Relaxed structures from a DFT study of pyridine adsorbed on a free monolayer of WSe2

They can include metastable forms and reference structures, such as a clean host or a free molecule. Learned potentials proposed many of the starting structures, and made any amorphous part.

A slab (C5H5NSe32W16), relaxed in r2SCAN+rVV10 with the first atom held:
59
Lattice="13.1999 0 0 -6.5999 11.4314 0 0 0 24" pbc="T T F"
Se 1.65 0.953 5
Se 4.948 0.952 5
Se 8.246 0.951 4.995
Se 11.551 0.951 4.995
Se 0.001 3.81 4.995
Se 3.298 3.81 4.999
Se 6.596 3.809 4.995
Se 9.899 3.811 4.989
Se -1.651 6.67 4.994
Se 1.648 6.668 4.999
Se 4.948 6.668 4.999
Se 8.249 6.671 4.995
Se -3.301 9.527 5
Se -0.002 9.526 4.999
Se 3.298 9.525 4.998
Se 6.599 9.526 4.998
W -0.002 1.907 6.661
W 3.299 1.906 6.665
W 6.599 1.905 6.662
W 9.898 1.904 6.655
W -1.65 4.764 6.656
W 1.647 4.762 6.663
W 4.948 4.763 6.662
W 8.248 4.763 6.655
W -3.3 7.619 6.661
W -0.003 7.62 6.663
W 3.298 7.62 6.663
W 6.599 7.621 6.662
W -4.951 10.479 6.664
W -1.651 10.478 6.664
W 1.648 10.479 6.662
W 4.949 10.479 6.661
Se 1.647 0.954 8.328
Se 4.95 0.953 8.328
Se 8.251 0.954 8.326
Se 11.546 0.955 8.324
Se -0.005 3.812 8.328
Se 3.298 3.811 8.328
Se 6.602 3.812 8.326
Se 9.899 3.81 8.308
Se -1.652 6.664 8.328
Se 1.647 6.667 8.328
Se 4.949 6.668 8.327
Se 8.249 6.665 8.324
Se -3.301 9.524 8.328
Se -0.001 9.525 8.328
Se 3.299 9.527 8.327
Se 6.598 9.525 8.327
H -1.114 2.704 11.456
C 11.116 3.191 11.505
N -2.073 4.524 11.465
C 9.947 5.145 11.516
H -3.223 6.231 11.476
H 10.009 1.35 11.618
C 9.954 2.432 11.597
C 8.734 3.092 11.649
C 8.729 4.48 11.609
H 7.801 5.039 11.64
H 7.806 2.534 11.711

A slab (C5H5NSe32W16), relaxed in r2SCAN+rVV10 with the first atom held:
59
Lattice="13.1999 0 0 -6.5999 11.4314 0 0 0 24" pbc="T T F"
Se 1.65 0.953 5
Se 4.95 0.956 4.996
Se 8.25 0.956 4.996
Se 11.55 0.953 4.999
Se 0 3.811 4.999
Se 3.301 3.812 5
Se 6.6 3.812 5.001
Se 9.899 3.812 4.999
Se -1.652 6.667 4.996
Se 1.653 6.668 4.995
Se 4.95 6.669 5.001
Se 8.249 6.669 5.001
Se -3.303 9.525 4.996
Se 0 9.527 4.99
Se 3.302 9.525 4.995
Se 6.6 9.526 5
W 0 1.906 6.664
W 3.3 1.906 6.663
W 6.6 1.906 6.662
W 9.9 1.906 6.662
W -1.65 4.764 6.662
W 1.65 4.765 6.663
W 4.95 4.764 6.665
W 8.25 4.764 6.665
W -3.3 7.622 6.663
W 0.001 7.62 6.656
W 3.299 7.623 6.664
W 6.599 7.622 6.665
W -4.95 10.479 6.663
W -1.651 10.48 6.656
W 1.652 10.479 6.656
W 4.949 10.479 6.662
Se 8.25 0.95 8.325
Se 1.651 0.953 8.328
Se 4.95 0.95 8.326
Se 11.549 0.952 8.328
Se 0 3.813 8.328
Se 3.299 3.812 8.329
Se 6.6 3.81 8.329
Se 9.901 3.811 8.328
Se -1.646 6.67 8.326
Se 1.648 6.672 8.328
Se 4.948 6.67 8.33
Se 8.251 6.67 8.329
Se -3.297 9.528 8.326
Se 0.001 9.526 8.308
Se 3.297 9.528 8.329
Se 6.599 9.528 8.329
H 2.139 10.708 11.449
H 0.173 7.099 11.47
C 0.1 8.182 11.511
N 1.254 8.85 11.458
C 1.189 10.182 11.5
H 6.609 0.545 11.616
H -2.047 8.2 11.638
C -1.144 8.798 11.606
C -1.195 10.184 11.648
C -0.003 10.893 11.594
H -2.145 10.702 11.712
